Relaxed structures from a DFT study of an adlayer of CH2CHCH2 on Si-terminated CoSi2(111)

They can include metastable forms and reference structures, such as a clean host or a free molecule. Learned potentials proposed many of the starting structures, and made any amorphous part.

A slab (C21Co36H35Si72), relaxed in rev-vdW-DF2 with the first 54 atoms held:
164
Lattice="11.3475 0 0 -5.6737 9.8272 0 0 0 30" pbc="T T F"
Si 0 2.184 6
Si 3.783 2.184 6
Si 7.565 2.184 6
Si -1.891 5.46 6
Si 1.891 5.46 6
Si 5.674 5.46 6
Si -3.782 8.735 6
Si 0 8.735 6
Si 3.783 8.735 6
Co 1.891 1.092 6.772
Co 5.674 1.092 6.772
Co 9.456 1.092 6.772
Co 0 4.368 6.772
Co 3.783 4.368 6.772
Co 7.565 4.368 6.772
Co -1.891 7.643 6.772
Co 1.891 7.643 6.772
Co 5.674 7.643 6.772
Si 0 0 7.544
Si 3.783 0 7.544
Si 7.565 0 7.544
Si -1.891 3.276 7.544
Si 1.891 3.276 7.544
Si 5.674 3.276 7.544
Si -3.783 6.552 7.544
Si 0 6.552 7.544
Si 3.783 6.552 7.544
Si 1.891 1.092 9.088
Si 5.674 1.092 9.088
Si 9.456 1.092 9.088
Si 0 4.368 9.088
Si 3.783 4.368 9.088
Si 7.565 4.368 9.088
Si -1.891 7.643 9.088
Si 1.891 7.643 9.088
Si 5.674 7.643 9.088
Co 0 0 9.861
Co 3.783 0 9.861
Co 7.565 0 9.861
Co -1.891 3.276 9.861
Co 1.891 3.276 9.861
Co 5.674 3.276 9.861
Co -3.783 6.552 9.861
Co 0 6.552 9.861
Co 3.783 6.552 9.861
Si 0 2.184 10.633
Si 3.783 2.184 10.633
Si 7.565 2.184 10.633
Si -1.891 5.46 10.633
Si 1.891 5.46 10.633
Si 5.674 5.46 10.633
Si -3.782 8.735 10.633
Si 0 8.735 10.633
Si 3.783 8.735 10.633
Si 11.338 0 12.142
Si 1.882 3.263 12.147
Si 5.668 3.259 12.136
Si 9.464 3.253 12.136
Si -0.01 6.514 12.141
Si 3.794 6.539 12.139
Si 7.559 6.515 12.142
Si -1.912 9.809 12.131
Si 1.883 9.8 12.129
Co 7.547 2.147 13.009
Co 3.762 2.157 13.014
Co -1.892 5.401 13.049
Co 1.879 5.446 13.002
Co 5.66 5.43 13.033
Co -3.824 8.71 13.003
Co -0.039 8.7 12.985
Co 3.764 8.717 13.015
Co -0.004 2.2 13.076
Si 5.666 1.075 13.52
Si 9.46 1.075 13.532
Si 7.559 4.339 13.548
Si 3.774 4.359 13.54
Si -1.926 7.607 13.493
Si 1.888 7.632 13.524
Si 1.883 1.078 13.552
Si 0.036 4.388 13.647
Si 5.66 7.625 13.565
Si 0.705 9.146 15.185
Si 8.289 2.531 15.272
Si 0.757 2.63 15.331
Si 4.547 2.591 15.251
Si -1.184 5.843 15.323
Si 6.418 5.834 15.332
Si 2.601 5.872 15.309
Si -3.099 9.133 15.256
Si 4.508 9.129 15.319
Co -1.181 8.046 15.518
Co 2.668 1.503 15.619
Co 6.417 1.476 15.626
Co 10.239 1.503 15.579
Co 8.306 4.721 15.623
Co 4.511 4.778 15.621
Co 2.604 8.089 15.606
Co 6.402 8.026 15.652
Co 0.734 4.842 15.97
Si 4.53 0.35 16.505
Si 0.739 0.423 16.63
Si -1.231 3.605 16.613
Si 2.715 3.645 16.61
Si 6.401 3.649 16.639
Si 4.515 6.943 16.624
Si -3.021 6.968 16.632
Si 0.686 7.128 16.571
Si 8.293 0.419 16.684
C 0.724 4.462 18.078
H 9.88 0.801 18.427
C -0.509 3.618 18.378
C 2.106 3.9 18.391
H 4.036 8.325 18.45
H -3.937 9.172 18.434
C 1.241 0.324 18.516
C 8.786 0.888 18.534
H 0.605 5.434 18.544
H -2.371 5.582 18.548
H 7.284 6.024 18.508
C -3.048 6.45 18.526
C 4.093 7.224 18.485
C 0.33 7.614 18.523
H -2.053 8.928 18.501
C -1.2 9.604 18.467
H 2.038 1.075 18.62
H 8.595 1.975 18.575
C 6.383 3.759 18.571
H 3.055 6.873 18.597
H -0.263 2.59 18.673
H -0.531 6.974 18.747
C 0.054 9.003 18.692
H 7.452 3.808 18.85
H 5.922 4.72 18.838
H 2.748 4.652 18.876
H 0.895 9.656 18.918
H 4.295 0.736 18.962
H 2.101 3 19.02
H 1.233 7.295 19.062
H 6.164 1.676 19.162
H -1.137 4.049 19.175
C 5.735 2.663 19.328
C 0.392 0.308 19.735
C 4.892 6.826 19.672
H 5.958 7.061 19.657
C 8.414 0.27 19.841
C -2.901 7.21 19.802
H 5.305 9.355 19.809
H 2.808 9.007 19.925
H -3.549 8.076 19.972
C 4.74 2.799 20.214
H 4.305 3.773 20.438
H -1.422 5.99 20.732
C 0.538 1.128 20.785
H 1.291 1.921 20.799
H 4.348 1.94 20.765
C 4.385 6.287 20.787
C -2.084 6.858 20.803
C 8.097 0.958 20.945
H 8.026 2.048 20.946
H 3.318 6.056 20.878
H 5.017 6.055 21.645
H -0.106 1.039 21.661
H -2.052 7.426 21.734
H 7.887 0.449 21.888

A slab (C27Co36H45Si72), relaxed in rev-vdW-DF2 with the first 54 atoms held:
180
Lattice="11.3475 0 0 -5.6737 9.8272 0 0 0 30" pbc="T T F"
Si 0 2.184 6
Si 3.783 2.184 6
Si 7.565 2.184 6
Si -1.891 5.46 6
Si 1.891 5.46 6
Si 5.674 5.46 6
Si -3.782 8.735 6
Si 0 8.735 6
Si 3.783 8.735 6
Co 1.891 1.092 6.772
Co 5.674 1.092 6.772
Co 9.456 1.092 6.772
Co 0 4.368 6.772
Co 3.783 4.368 6.772
Co 7.565 4.368 6.772
Co -1.891 7.643 6.772
Co 1.891 7.643 6.772
Co 5.674 7.643 6.772
Si 0 0 7.544
Si 3.783 0 7.544
Si 7.565 0 7.544
Si -1.891 3.276 7.544
Si 1.891 3.276 7.544
Si 5.674 3.276 7.544
Si -3.783 6.552 7.544
Si 0 6.552 7.544
Si 3.783 6.552 7.544
Si 1.891 1.092 9.088
Si 5.674 1.092 9.088
Si 9.456 1.092 9.088
Si 0 4.368 9.088
Si 3.783 4.368 9.088
Si 7.565 4.368 9.088
Si -1.891 7.643 9.088
Si 1.891 7.643 9.088
Si 5.674 7.643 9.088
Co 0 0 9.861
Co 3.783 0 9.861
Co 7.565 0 9.861
Co -1.891 3.276 9.861
Co 1.891 3.276 9.861
Co 5.674 3.276 9.861
Co -3.783 6.552 9.861
Co 0 6.552 9.861
Co 3.783 6.552 9.861
Si 0 2.184 10.633
Si 3.783 2.184 10.633
Si 7.565 2.184 10.633
Si -1.891 5.46 10.633
Si 1.891 5.46 10.633
Si 5.674 5.46 10.633
Si -3.782 8.735 10.633
Si 0 8.735 10.633
Si 3.783 8.735 10.633
Si 1.889 3.253 12.139
Si 5.671 3.253 12.139
Si 9.454 3.253 12.139
Si -0.002 6.529 12.139
Si 3.78 6.529 12.139
Si 7.563 6.529 12.139
Si -1.893 9.805 12.139
Si 1.889 9.805 12.139
Si 5.671 9.805 12.139
Co -0.015 2.158 13.018
Co 3.767 2.158 13.018
Co 7.55 2.158 13.018
Co -1.907 5.434 13.018
Co 1.876 5.434 13.018
Co 5.658 5.434 13.018
Co -3.798 8.709 13.018
Co -0.015 8.71 13.018
Co 3.767 8.709 13.018
Si 1.886 1.075 13.548
Si 5.668 1.075 13.548
Si 9.451 1.075 13.548
Si -0.006 4.351 13.548
Si 3.777 4.351 13.548
Si 7.559 4.351 13.548
Si -1.897 7.627 13.548
Si 1.886 7.627 13.548
Si 5.668 7.627 13.548
Si 0.74 2.585 15.307
Si 4.523 2.585 15.307
Si 8.305 2.585 15.307
Si -1.151 5.861 15.307
Si 2.631 5.861 15.307
Si 6.414 5.861 15.307
Si -3.042 9.136 15.307
Si 0.74 9.136 15.307
Si 4.523 9.136 15.307
Co 2.647 1.495 15.609
Co 6.429 1.495 15.609
Co 10.212 1.495 15.609
Co 0.756 4.771 15.609
Co 4.538 4.771 15.609
Co 8.321 4.771 15.609
Co -1.135 8.046 15.609
Co 2.647 8.046 15.609
Co 6.43 8.046 15.609
Si 0.747 0.433 16.641
Si 4.53 0.433 16.641
Si 8.312 0.433 16.641
Si -1.144 3.709 16.641
Si 2.639 3.709 16.641
Si 6.421 3.709 16.641
Si -3.035 6.984 16.641
Si 0.747 6.984 16.641
Si 4.53 6.984 16.641
H 2.111 2.276 18.431
H 5.893 2.276 18.431
H 9.677 2.276 18.431
H 0.22 5.551 18.431
H 4.002 5.552 18.431
H 7.785 5.552 18.431
H -1.671 8.827 18.431
H 2.111 8.827 18.431
H 5.894 8.828 18.431
C -1.064 3.201 18.501
C 2.719 3.2 18.501
C 6.501 3.2 18.501
C -2.955 6.476 18.501
C 0.828 6.476 18.501
C 4.61 6.476 18.501
C -4.846 9.752 18.501
C -1.064 9.751 18.501
C 2.719 9.752 18.501
H -0.026 2.854 18.627
H 3.756 2.852 18.626
H 7.538 2.853 18.627
H -1.918 6.129 18.627
H 1.865 6.129 18.626
H 5.647 6.129 18.627
H -3.809 9.405 18.627
H -0.027 9.404 18.626
H 3.756 9.405 18.627
C 0.363 0.655 19.712
C 4.146 0.654 19.712
C 7.928 0.655 19.712
H -0.621 1.114 19.652
H 3.162 1.114 19.652
H 6.943 1.113 19.652
C -1.528 3.931 19.712
C 2.255 3.93 19.713
C 6.036 3.931 19.712
H -2.513 4.389 19.652
H 1.271 4.39 19.652
H 5.052 4.389 19.652
C -3.42 7.207 19.712
C 0.363 7.206 19.712
C 4.145 7.207 19.712
H -4.404 7.665 19.652
H -0.62 7.666 19.652
H 3.161 7.665 19.652
C 0.98 0.683 20.9
C 4.763 0.68 20.9
C 8.545 0.683 20.899
C -0.911 3.959 20.899
C 2.871 3.956 20.9
C 6.654 3.959 20.9
C -2.802 7.235 20.899
C 0.981 7.232 20.9
C 4.763 7.234 20.9
H 1.945 0.207 21.074
H 5.727 0.203 21.074
H 9.509 0.208 21.074
H 0.053 3.483 21.074
H 3.835 3.478 21.074
H 7.618 3.483 21.074
H -1.838 6.759 21.074
H 1.945 6.755 21.074
H 5.727 6.758 21.074
H 0.511 1.181 21.751
H 4.294 1.178 21.752
H 8.075 1.181 21.751
H -1.38 4.457 21.751
H 2.403 4.453 21.752
H 6.184 4.457 21.751
H -3.271 7.733 21.751
H 0.512 7.729 21.752
H 4.294 7.732 21.751

A slab (C27Co36H45Si72), relaxed in rev-vdW-DF2 with the first 54 atoms held:
180
Lattice="11.3475 0 0 -5.6737 9.8272 0 0 0 30" pbc="T T F"
Si 0 2.184 6
Si 3.783 2.184 6
Si 7.565 2.184 6
Si -1.891 5.46 6
Si 1.891 5.46 6
Si 5.674 5.46 6
Si -3.782 8.735 6
Si 0 8.735 6
Si 3.783 8.735 6
Co 1.891 1.092 6.772
Co 5.674 1.092 6.772
Co 9.456 1.092 6.772
Co 0 4.368 6.772
Co 3.783 4.368 6.772
Co 7.565 4.368 6.772
Co -1.891 7.643 6.772
Co 1.891 7.643 6.772
Co 5.674 7.643 6.772
Si 0 0 7.544
Si 3.783 0 7.544
Si 7.565 0 7.544
Si -1.891 3.276 7.544
Si 1.891 3.276 7.544
Si 5.674 3.276 7.544
Si -3.783 6.552 7.544
Si 0 6.552 7.544
Si 3.783 6.552 7.544
Si 1.891 1.092 9.088
Si 5.674 1.092 9.088
Si 9.456 1.092 9.088
Si 0 4.368 9.088
Si 3.783 4.368 9.088
Si 7.565 4.368 9.088
Si -1.891 7.643 9.088
Si 1.891 7.643 9.088
Si 5.674 7.643 9.088
Co 0 0 9.861
Co 3.783 0 9.861
Co 7.565 0 9.861
Co -1.891 3.276 9.861
Co 1.891 3.276 9.861
Co 5.674 3.276 9.861
Co -3.783 6.552 9.861
Co 0 6.552 9.861
Co 3.783 6.552 9.861
Si 0 2.184 10.633
Si 3.783 2.184 10.633
Si 7.565 2.184 10.633
Si -1.891 5.46 10.633
Si 1.891 5.46 10.633
Si 5.674 5.46 10.633
Si -3.782 8.735 10.633
Si 0 8.735 10.633
Si 3.783 8.735 10.633
Si 1.886 3.251 12.138
Si 5.676 3.258 12.139
Si 9.454 3.253 12.141
Si -0.002 6.529 12.141
Si 3.778 6.527 12.138
Si 7.568 6.534 12.139
Si -1.889 9.809 12.139
Si 1.89 9.805 12.141
Si 5.669 9.802 12.138
Co -0.02 2.149 13.015
Co 3.773 2.167 13.019
Co 7.553 2.161 13.023
Co -1.903 5.436 13.023
Co 1.871 5.424 13.015
Co 5.664 5.443 13.019
Co -3.792 8.719 13.019
Co -0.012 8.712 13.023
Co 3.762 8.7 13.015
Si 1.891 1.085 13.544
Si 3.782 4.361 13.544
Si 5.673 7.637 13.544
Si 5.671 1.077 13.551
Si 9.45 1.066 13.557
Si -0.007 4.341 13.557
Si 7.562 4.353 13.551
Si -1.894 7.629 13.551
Si 1.885 7.617 13.557
Si 0.722 2.555 15.311
Si 4.559 2.633 15.298
Si 8.316 2.586 15.311
Si 2.613 5.831 15.311
Si -1.141 5.862 15.311
Si 6.45 5.908 15.298
Si 0.751 9.137 15.311
Si 4.505 9.107 15.311
Si -3.006 9.184 15.298
Co 2.681 1.549 15.591
Co 6.438 1.503 15.607
Co 10.2 1.461 15.627
Co 0.743 4.737 15.627
Co 4.572 4.825 15.591
Co 8.329 4.779 15.607
Co 2.635 8.012 15.627
Co -1.127 8.055 15.608
Co 6.463 8.101 15.591
Si 0.762 0.419 16.642
Si 4.549 0.464 16.631
Si 2.654 3.695 16.642
Si 6.44 3.739 16.631
Si -3.016 7.015 16.631
Si 4.545 6.97 16.642
Si 8.296 0.408 16.666
Si -1.16 3.684 16.666
Si 0.731 6.96 16.666
H 9.428 2.279 18.423
H -0.028 5.555 18.423
H 1.863 8.83 18.423
C 4.597 0.03 18.496
C 1.181 0.684 18.495
H 1.517 1.739 18.472
H 5.804 2.433 18.509
C -1.216 3.13 18.52
C 6.488 3.306 18.496
C 3.072 3.96 18.495
H 3.408 5.015 18.472
H 7.695 5.708 18.509
C 0.676 6.405 18.52
C -2.968 6.582 18.496
C 4.964 7.235 18.495
H 5.3 8.291 18.472
H -1.761 8.984 18.509
C 2.567 9.681 18.52
H 7.488 2.874 18.643
H -1.969 6.149 18.643
H -0.077 9.425 18.643
H 2.103 0.111 18.658
H -0.236 2.662 18.672
H 3.994 3.387 18.658
H 1.655 5.937 18.672
H 5.886 6.662 18.658
H 3.546 9.213 18.672
H 10.542 0.655 19.502
H 3.442 1.632 19.515
H 1.086 3.931 19.502
H 5.333 4.908 19.516
H 2.977 7.206 19.502
H -4.123 8.184 19.515
C 0.263 0.508 19.663
C 7.849 0.621 19.735
C 4.241 0.906 19.654
H 6.946 1.224 19.674
C 2.154 3.784 19.663
C -1.607 3.897 19.735
C 6.132 4.181 19.654
H -2.51 4.5 19.674
C 4.045 7.059 19.663
C 0.284 7.173 19.735
C -3.324 7.457 19.654
H -0.619 7.775 19.674
C 0.695 0.288 20.909
C 8.446 0.517 20.928
C 4.754 0.772 20.883
C 2.586 3.563 20.91
C -1.011 3.792 20.928
C 6.645 4.047 20.883
C 4.478 6.839 20.909
C 0.881 7.068 20.928
C -2.811 7.323 20.883
H 5.534 0.044 21.112
H 1.759 0.181 21.134
H -0.146 3.148 21.091
H 7.425 3.32 21.112
H 3.65 3.457 21.134
H 1.745 6.424 21.091
H -2.031 6.595 21.112
H 5.541 6.733 21.134
H 3.636 9.699 21.091
H -0.001 0.226 21.748
H 4.402 1.397 21.706
H 1.89 3.501 21.748
H 6.293 4.673 21.706
H 3.782 6.777 21.748
H -3.163 7.949 21.706
H 8.056 1.054 21.796
H -1.401 4.329 21.796
H 0.49 7.605 21.796

A slab (C27Co36H45Si72), relaxed in rev-vdW-DF2 with the first 54 atoms held:
180
Lattice="11.3475 0 0 -5.6737 9.8272 0 0 0 30" pbc="T T F"
Si 0 2.184 6
Si 3.783 2.184 6
Si 7.565 2.184 6
Si -1.891 5.46 6
Si 1.891 5.46 6
Si 5.674 5.46 6
Si -3.782 8.735 6
Si 0 8.735 6
Si 3.783 8.735 6
Co 1.891 1.092 6.772
Co 5.674 1.092 6.772
Co 9.456 1.092 6.772
Co 0 4.368 6.772
Co 3.783 4.368 6.772
Co 7.565 4.368 6.772
Co -1.891 7.643 6.772
Co 1.891 7.643 6.772
Co 5.674 7.643 6.772
Si 0 0 7.544
Si 3.783 0 7.544
Si 7.565 0 7.544
Si -1.891 3.276 7.544
Si 1.891 3.276 7.544
Si 5.674 3.276 7.544
Si -3.783 6.552 7.544
Si 0 6.552 7.544
Si 3.783 6.552 7.544
Si 1.891 1.092 9.088
Si 5.674 1.092 9.088
Si 9.456 1.092 9.088
Si 0 4.368 9.088
Si 3.783 4.368 9.088
Si 7.565 4.368 9.088
Si -1.891 7.643 9.088
Si 1.891 7.643 9.088
Si 5.674 7.643 9.088
Co 0 0 9.861
Co 3.783 0 9.861
Co 7.565 0 9.861
Co -1.891 3.276 9.861
Co 1.891 3.276 9.861
Co 5.674 3.276 9.861
Co -3.783 6.552 9.861
Co 0 6.552 9.861
Co 3.783 6.552 9.861
Si 0 2.184 10.633
Si 3.783 2.184 10.633
Si 7.565 2.184 10.633
Si -1.891 5.46 10.633
Si 1.891 5.46 10.633
Si 5.674 5.46 10.633
Si -3.782 8.735 10.633
Si 0 8.735 10.633
Si 3.783 8.735 10.633
Si 1.888 3.249 12.139
Si 5.675 3.253 12.139
Si 9.451 3.255 12.14
Si -0.004 6.535 12.14
Si 3.778 6.53 12.136
Si 7.566 6.535 12.137
Si -1.888 9.806 12.141
Si 1.888 9.806 12.143
Si 5.674 9.806 12.138
Co -0.02 2.152 13.013
Co 3.771 2.158 13.022
Co 7.549 2.163 13.026
Co -1.91 5.441 13.019
Co 1.872 5.432 13.01
Co 5.662 5.437 13.011
Co -3.789 8.719 13.021
Co -0.008 8.712 13.03
Co 3.767 8.706 13.017
Si 9.446 1.072 13.549
Si -0.01 4.351 13.534
Si 3.778 4.353 13.531
Si 5.675 7.632 13.533
Si 1.889 1.082 13.562
Si 5.673 1.077 13.563
Si 7.561 4.354 13.558
Si -1.893 7.633 13.559
Si 1.889 7.622 13.561
Si 0.715 2.586 15.29
Si 4.536 2.602 15.313
Si 8.301 2.594 15.32
Si 2.637 5.84 15.3
Si -1.15 5.868 15.308
Si 6.44 5.891 15.293
Si 0.761 9.132 15.329
Si 4.528 9.129 15.303
Si -3.012 9.17 15.316
Co 2.642 1.535 15.638
Co 6.433 1.498 15.629
Co 10.198 1.483 15.612
Co 0.75 4.767 15.591
Co 4.568 4.791 15.566
Co 8.323 4.785 15.623
Co 2.658 8.024 15.628
Co -1.118 8.05 15.621
Co 6.464 8.081 15.572
Si 4.539 0.442 16.634
Si 0.746 0.47 16.645
Si -1.148 3.708 16.628
Si 2.616 3.699 16.625
Si 4.559 6.985 16.602
Si 8.317 0.413 16.67
Si 6.43 3.735 16.671
Si 0.757 6.943 16.67
Si -3.015 7.013 16.666
H 9.61 2.261 18.392
H 5.107 5.606 18.419
C 5.002 6.699 18.445
H 5.954 8.86 18.4
C 4.551 0.023 18.502
H 5.887 2.348 18.499
C -1.102 3.166 18.472
H 3.964 3.217 18.482
C 3.073 3.868 18.468
H 0.151 5.503 18.497
H 7.742 5.668 18.531
C 0.795 6.403 18.532
C -2.931 6.547 18.547
H 6.038 7.037 18.544
H 2.032 8.805 18.453
H -1.751 8.938 18.494
C 2.676 9.703 18.533
C -4.852 9.815 18.503
H -0.078 2.787 18.595
C 6.507 3.264 18.558
H 3.45 4.892 18.556
H -1.918 6.127 18.631
H -3.796 9.546 18.64
H 7.54 2.903 18.666
H 1.807 6.006 18.685
H 3.693 9.311 18.69
H -0.105 9.501 18.727
H 3.093 1.423 19.345
H 3.128 7.239 19.49
C 4.036 0.922 19.566
H 6.914 1.128 19.63
H 1.503 2.765 19.596
H -2.507 4.418 19.602
C 4.198 7.101 19.635
H -0.613 7.706 19.588
C 0.275 0.622 19.734
C 7.879 0.635 19.725
H 10.601 0.993 19.679
C 2.252 3.552 19.673
C -1.549 3.911 19.678
C 0.356 7.226 19.689
C 6.08 3.987 19.796
H 5.079 4.413 19.802
C -3.26 7.327 19.783
H -4.144 7.959 19.762
C 4.568 1.093 20.78
C 0.885 0.647 20.925
C 8.46 0.66 20.93
C -0.949 3.899 20.872
C 2.47 4.109 20.868
C 0.971 7.348 20.872
C 4.691 7.266 20.869
H -0.013 3.377 21.047
C 6.737 4.025 20.962
H 3.233 4.876 21.017
C -2.635 7.226 20.962
H 9.399 0.149 21.142
H 1.904 0.283 21.07
H 5.488 0.594 21.09
H 7.714 3.568 21.109
H -1.757 6.601 21.114
H 1.919 6.862 21.099
H 5.749 7.137 21.097
H 4.089 1.754 21.506
H 1.896 3.816 21.749
H -1.397 4.41 21.727
H 4.035 7.541 21.698
H 0.515 7.934 21.672
H 0.37 1.047 21.801
H 7.985 1.189 21.759
H 6.279 4.51 21.826
H -3.003 7.784 21.826

A slab (C30Co36H50Si72), relaxed in rev-vdW-DF2 with the first 54 atoms held:
188
Lattice="11.3475 0 0 -5.6737 9.8272 0 0 0 30" pbc="T T F"
Si 0 2.184 6
Si 3.783 2.184 6
Si 7.565 2.184 6
Si -1.891 5.46 6
Si 1.891 5.46 6
Si 5.674 5.46 6
Si -3.782 8.735 6
Si 0 8.735 6
Si 3.783 8.735 6
Co 1.891 1.092 6.772
Co 5.674 1.092 6.772
Co 9.456 1.092 6.772
Co 0 4.368 6.772
Co 3.783 4.368 6.772
Co 7.565 4.368 6.772
Co -1.891 7.643 6.772
Co 1.891 7.643 6.772
Co 5.674 7.643 6.772
Si 0 0 7.544
Si 3.783 0 7.544
Si 7.565 0 7.544
Si -1.891 3.276 7.544
Si 1.891 3.276 7.544
Si 5.674 3.276 7.544
Si -3.783 6.552 7.544
Si 0 6.552 7.544
Si 3.783 6.552 7.544
Si 1.891 1.092 9.088
Si 5.674 1.092 9.088
Si 9.456 1.092 9.088
Si 0 4.368 9.088
Si 3.783 4.368 9.088
Si 7.565 4.368 9.088
Si -1.891 7.643 9.088
Si 1.891 7.643 9.088
Si 5.674 7.643 9.088
Co 0 0 9.861
Co 3.783 0 9.861
Co 7.565 0 9.861
Co -1.891 3.276 9.861
Co 1.891 3.276 9.861
Co 5.674 3.276 9.861
Co -3.783 6.552 9.861
Co 0 6.552 9.861
Co 3.783 6.552 9.861
Si 0 2.184 10.633
Si 3.783 2.184 10.633
Si 7.565 2.184 10.633
Si -1.891 5.46 10.633
Si 1.891 5.46 10.633
Si 5.674 5.46 10.633
Si -3.782 8.735 10.633
Si 0 8.735 10.633
Si 3.783 8.735 10.633
Si 0.008 0.042 12.159
Si 7.58 0.024 12.164
Si -1.855 3.238 12.188
Si 1.881 3.266 12.198
Si 5.672 3.262 12.166
Si -3.749 6.522 12.156
Si 0.015 6.529 12.165
Si 3.787 6.539 12.163
Si -1.872 9.822 12.156
Co 3.789 2.168 12.946
Co 7.57 2.223 12.935
Co 5.676 5.441 12.935
Co -3.754 8.745 12.898
Co 0 8.735 12.904
Co -1.859 5.438 12.963
Co 3.814 8.775 13.029
Co 1.926 5.465 13.101
Co -0.042 2.13 13.289
Si 5.727 7.637 13.476
Si 1.881 7.694 13.534
Si 1.951 1.069 13.614
Si 0.008 4.378 13.631
Si 5.687 1.066 13.671
Si 3.828 4.313 13.73
Si 7.574 4.401 13.737
Si -1.908 7.634 13.673
Si 9.285 1.063 13.851
Si 7.392 2.361 15.209
Si 5.664 5.377 15.249
Si -0.086 8.511 15.212
Si -3.854 8.751 15.202
Si 3.867 2.029 15.29
Si -1.795 5.306 15.268
Si 3.49 8.709 15.38
Si 1.99 5.066 15.468
Si -0.518 1.788 15.576
Co 1.796 7.246 15.7
Co 5.443 7.666 15.66
Co 1.641 1.127 15.829
Co 0.105 3.903 15.8
Co 5.831 0.834 15.938
Co 3.968 4.144 16.034
Co -2.011 7.541 16.012
Co 7.642 4.477 16.142
Co 8.756 0.946 16.424
Si 7.228 6.683 16.507
Si -0.031 6.222 16.664
Si -1.944 9.793 16.687
Si 3.749 6.375 16.754
Si 5.417 9.587 16.837
Si 9.392 3.217 16.884
Si 2.206 3.04 16.969
Si 1.539 9.057 16.976
Si 5.763 3.713 17.397
H 5.769 1.081 17.576
C 6.329 1.982 17.979
C -2.648 7.537 17.957
C 7.806 1.83 18.136
C 8.142 5.139 18.099
H -2.117 5.192 18.215
H -3.068 8.504 18.202
C -3.713 6.541 18.302
C 8.7 0.768 18.435
H 2.501 0.802 18.537
H -0.31 2.454 18.543
H -0.52 4.192 18.524
H 1.07 5.248 18.521
C 0.433 6.13 18.546
H 1.174 6.935 18.509
H -1.711 7.405 18.495
H 3.384 7.954 18.495
C 3.567 0.543 18.588
H 4.059 1.524 18.63
H 8.166 2.759 18.581
C -1.059 3.248 18.641
C 3.884 6.974 18.62
H -4.395 9.238 18.635
H 4.948 7.223 18.741
H -0.13 8.401 18.666
C -5.393 9.682 18.695
H 0.473 0.939 18.777
H 9.638 1.121 18.846
C 0.782 8.985 18.835
C 2.112 3.369 18.898
H 1.08 3.726 18.916
H 7.749 4.472 18.86
H 2.759 9.665 18.904
H 6.118 0.174 18.972
H 5.878 1.942 18.989
H 2.755 4.249 19.007
C 5.513 4.397 19.205
H 5.536 5.483 19.185
H 7.025 6.763 19.186
H 4.456 4.116 19.331
H 2.358 5.927 19.84
C -0.284 6.193 19.859
C 3.352 6.363 19.881
C -1.91 9.635 19.879
C -1.66 3.264 20.011
H -1.01 6.993 20.02
H -2.439 8.686 19.986
C 5.365 9.219 20
C 2.193 2.553 20.14
C 1.409 8.624 20.137
H 4.285 9.122 20.109
H 1.562 1.662 20.205
H -2.322 4.101 20.229
C 6.223 3.909 20.418
H 1.466 7.577 20.41
H 6.194 2.831 20.621
H 7.513 0.754 20.905
H -0.736 1.568 20.939
H 0.719 4.616 20.918
C -0.007 5.431 20.925
C 4.414 0.24 20.962
H 4.955 1.186 20.99
C 9.935 2.419 21.018
C 3.939 6.376 21.082
C 6.119 9.008 21.086
H -4.143 9.12 21.079
C 1.846 9.498 21.057
C 2.863 2.91 21.242
H 6.924 5.753 21.234
H 4.929 6.791 21.247
H 3.501 3.794 21.28
C 6.843 4.667 21.334
H -0.527 5.601 21.871
H -1.242 9.474 21.879
H 9.469 2.579 21.993
H 3.427 5.956 21.951
H 5.657 8.747 22.04
H 2.257 9.14 22.004
H 2.796 2.306 22.148
H 7.311 4.219 22.213
